Relaxed structures from a DFT study of these cases:
- Ta in place of one Zr atom 1.1 Å below the Si-terminated ZrSi2(021) surface; axes c < a < b
- Ta in place of one Zr atom 4.3 Å below the Si-terminated ZrSi2(021) surface; axes c < a < b
- Ta in place of one Zr atom 4.6 Å below the Si-terminated ZrSi2(021) surface; axes c < a < b

They can include metastable forms, forms that only their symmetry keeps from distorting, and reference structures, such as a clean host or a free molecule. Many lattices were held, and may come from another functional. Learned potentials proposed many of the starting structures, and made any amorphous part.

A slab (32 Si, 1 Ta and 15 Zr atoms), relaxed in rev-vdW-DF2 with the first 16 atoms held:
48
Lattice="8.4584 0 0 -1.6152 7.2137 0 0 0 25.7" pbc="T T F"
Si 7.926 1.775 5.5
Si 7.119 5.381 5.5
Si 4.59 1.028 5.852
Si 3.782 4.634 5.852
Zr 1.922 0.43 6.544
Zr 1.115 4.037 6.544
Zr 6.049 3.248 6.8
Zr 5.241 6.855 6.8
Si 3.381 2.651 7.493
Si 2.574 6.258 7.493
Si 0.045 1.904 7.844
Si -0.763 5.511 7.844
Si 6.331 1.417 8.789
Si 5.524 5.024 8.789
Si 2.995 0.67 9.141
Si 2.187 4.277 9.141
Zr 0.324 0.073 9.844
Zr -0.482 3.68 9.843
Zr 4.46 2.894 10.147
Zr 3.655 6.5 10.143
Si 1.802 2.298 10.787
Si 0.994 5.907 10.792
Si 6.897 1.546 11.134
Si 6.091 5.153 11.134
Si 4.772 1.065 12.145
Si 3.961 4.68 12.142
Si 1.395 0.311 12.448
Si 0.587 3.924 12.448
Zr 6.379 3.327 13.116
Zr 5.572 6.93 13.121
Zr 2.872 2.539 13.397
Zr 2.066 6.147 13.413
Si 0.2 1.944 14.058
Si -0.606 5.546 14.08
Si 5.386 1.211 14.524
Si 4.579 4.819 14.525
Si 3.178 0.728 15.389
Si 2.385 4.31 15.391
Si 7.428 3.559 15.812
Si 6.608 7.168 15.807
Ta 1.265 2.176 16.447
Zr 4.713 2.953 16.475
Zr 3.883 6.561 16.518
Zr 0.462 5.783 16.643
Si 7.246 1.614 17.342
Si 6.319 5.21 17.335
Si 3.294 0.857 17.73
Si 2.539 4.243 17.729

A slab (32 Si, 1 Ta and 15 Zr atoms), relaxed in rev-vdW-DF2 with the first 16 atoms held:
48
Lattice="8.4584 0 0 -1.6152 7.2137 0 0 0 25.7" pbc="T T F"
Si 7.926 1.775 5.5
Si 7.119 5.381 5.5
Si 4.59 1.028 5.852
Si 3.782 4.634 5.852
Zr 1.922 0.43 6.544
Zr 1.115 4.037 6.544
Zr 6.049 3.248 6.8
Zr 5.241 6.855 6.8
Si 3.381 2.651 7.493
Si 2.574 6.258 7.493
Si 0.045 1.904 7.844
Si -0.763 5.511 7.844
Si 6.331 1.417 8.789
Si 5.524 5.024 8.789
Si 2.995 0.67 9.141
Si 2.187 4.277 9.141
Zr 0.325 0.076 9.848
Zr -0.478 3.679 9.846
Zr 4.456 2.894 10.137
Zr 3.641 6.499 10.156
Si 1.804 2.3 10.805
Si 0.989 5.907 10.783
Si 6.873 1.549 11.124
Si 6.075 5.144 11.126
Si 4.718 1.094 12.141
Si 3.931 4.637 12.141
Si 0.609 3.908 12.45
Si 1.397 0.334 12.452
Zr 6.391 3.326 13.096
Zr 5.566 6.935 13.092
Ta 2.827 2.531 13.368
Zr 2.058 6.148 13.385
Si 0.215 1.948 14.059
Si -0.612 5.55 14.061
Si 5.402 1.23 14.489
Si 4.6 4.811 14.489
Si 3.184 0.752 15.324
Si 2.391 4.292 15.323
Si 7.399 3.556 15.817
Si 6.582 7.162 15.804
Zr 4.688 2.953 16.426
Zr 3.866 6.556 16.404
Zr 1.254 2.176 16.611
Zr 0.466 5.79 16.587
Si 7.108 1.583 17.32
Si 6.306 5.206 17.319
Si 3.403 0.777 17.67
Si 2.602 4.368 17.67

A slab (32 Si, 1 Ta and 15 Zr atoms), relaxed in rev-vdW-DF2 with the first 16 atoms held:
48
Lattice="8.4584 0 0 -1.6152 7.2137 0 0 0 25.7" pbc="T T F"
Si 7.926 1.775 5.5
Si 7.119 5.381 5.5
Si 4.59 1.028 5.852
Si 3.782 4.634 5.852
Zr 1.922 0.43 6.544
Zr 1.115 4.037 6.544
Zr 6.049 3.248 6.8
Zr 5.241 6.855 6.8
Si 3.381 2.651 7.493
Si 2.574 6.258 7.493
Si 0.045 1.904 7.844
Si -0.763 5.511 7.844
Si 6.331 1.417 8.789
Si 5.524 5.024 8.789
Si 2.995 0.67 9.141
Si 2.187 4.277 9.141
Zr 0.319 0.071 9.848
Zr -0.482 3.68 9.835
Zr 4.461 2.895 10.149
Zr 3.659 6.502 10.155
Si 1.791 2.297 10.779
Si 0.99 5.907 10.781
Si 6.903 1.574 11.149
Si 6.108 5.13 11.149
Si 4.765 1.088 12.133
Si 3.971 4.66 12.137
Si 1.387 0.31 12.437
Si 0.56 3.915 12.438
Ta 6.416 3.333 13.094
Zr 5.575 6.932 13.094
Zr 2.858 2.541 13.385
Zr 2.068 6.144 13.389
Si 0.167 1.953 14.048
Si -0.624 5.525 14.044
Si 5.424 1.256 14.478
Si 4.646 4.795 14.485
Si 3.226 0.732 15.366
Si 2.435 4.327 15.372
Si 7.398 3.552 15.753
Si 6.597 7.164 15.792
Zr 3.905 6.566 16.408
Zr 4.698 2.949 16.453
Zr 1.269 2.182 16.591
Zr 0.465 5.781 16.583
Si 7.12 1.605 17.291
Si 6.322 5.183 17.289
Si 3.416 0.76 17.702
Si 2.608 4.383 17.706
